Relaxed structures from a DFT study of a free-standing 0.62 nm thick (110) film of RuSi (Pm-3m); 3 atomic layers

They can include metastable forms, forms that only their symmetry keeps from distorting, and reference structures, such as a clean host or a free molecule. Many lattices were held, and may come from another functional.

A film (3 Ru and 3 Si atoms), relaxed in PBEsol:
6
Lattice="2.9158 0 0 0 4.1235 0 0 0 19.1" pbc="T T F"
Si 1.462 0.005 7.435
Ru 2.902 2.066 7.554
Ru 0.065 0.004 9.514
Si 1.462 2.065 9.513
Ru 2.893 2.064 11.473
Si 1.453 0.002 11.595

A film (3 Ru and 3 Si atoms), relaxed in PBEsol:
6
Lattice="2.9158 0 0 0 4.1235 0 0 0 19.1" pbc="T T F"
Si 1.458 0 7.473
Ru 0 2.062 7.591
Ru 0 0 9.55
Si 1.458 2.062 9.55
Ru 0 2.062 11.509
Si 1.458 0 11.627

A film (3 Ru and 3 Si atoms), relaxed in r2SCAN:
6
Lattice="2.9158 0 0 0 4.1235 0 0 0 19.1" pbc="T T F"
Si 1.458 0 7.477
Ru 0 2.062 7.579
Ru 0 0 9.55
Si 1.458 2.062 9.55
Ru 0 2.062 11.521
Si 1.458 0 11.623
